Relaxed surfaces of Ti3NbAl2 (P-3m1)

Miller indices refer to the conventional cell with roughly a = 4.6 Å, c = 5.5 Å. A slab's termination, or an adsorbate's site, needn't be the most stable one. Unless it was free, the lattice is the bulk crystal's, which may come from another functional.

A (11-20) slab (8 Al, 4 Nb and 12 Ti atoms), relaxed in RPBE:
24
Lattice="5.5347 0 0 0 8.0134 0 0 0 21.7198" pbc="T T F"
Al 1.272 2.594 7.284
Al 4.263 5.419 7.284
Ti 0 0 7.54
Ti 4.022 2.667 7.465
Ti 1.513 5.346 7.465
Nb 2.767 0 7.557
Ti 0 4.007 9.634
Nb 2.767 4.007 9.6
Ti 1.516 1.333 9.668
Ti 4.018 6.681 9.668
Al 4.247 1.336 9.764
Al 1.288 6.678 9.764
Al 1.288 2.671 11.956
Al 4.247 5.342 11.956
Ti 0 0 12.086
Nb 2.767 0 12.119
Ti 4.018 2.674 12.052
Ti 1.516 5.339 12.052
Ti 0 4.007 14.18
Nb 2.767 4.007 14.163
Ti 1.513 1.339 14.255
Ti 4.022 6.674 14.255
Al 4.263 1.412 14.436
Al 1.272 6.601 14.436

A (11-20) slab with Cl added as an adsorbate (8 Al, 1 Cl, 4 Nb and 12 Ti atoms), relaxed in RPBE with the first 12 atoms held:
25
Lattice="5.5347 0 0 0 8.0134 0 0 0 21.7198" pbc="T T F"
Al 1.272 2.594 6.034
Al 4.263 5.419 6.034
Ti 4.022 2.667 6.215
Ti 1.513 5.346 6.215
Ti 0 0 6.29
Nb 2.767 0 6.307
Ti 1.516 1.333 8.418
Ti 0 4.007 8.384
Nb 2.767 4.007 8.35
Ti 4.018 6.681 8.418
Al 4.247 1.336 8.514
Al 1.288 6.678 8.514
Al 4.243 5.354 10.723
Nb 2.762 0.003 10.839
Al 1.295 2.647 10.76
Ti 4.017 2.696 10.767
Ti 1.521 5.325 10.794
Ti 5.531 8.007 10.792
Nb 2.811 4.08 12.942
Al 4.261 1.353 13.032
Ti 5.488 4.053 12.967
Ti 3.996 6.666 13.018
Ti 1.554 1.32 13.109
Al 1.259 6.63 13.143
Cl 1.292 3.085 14.876
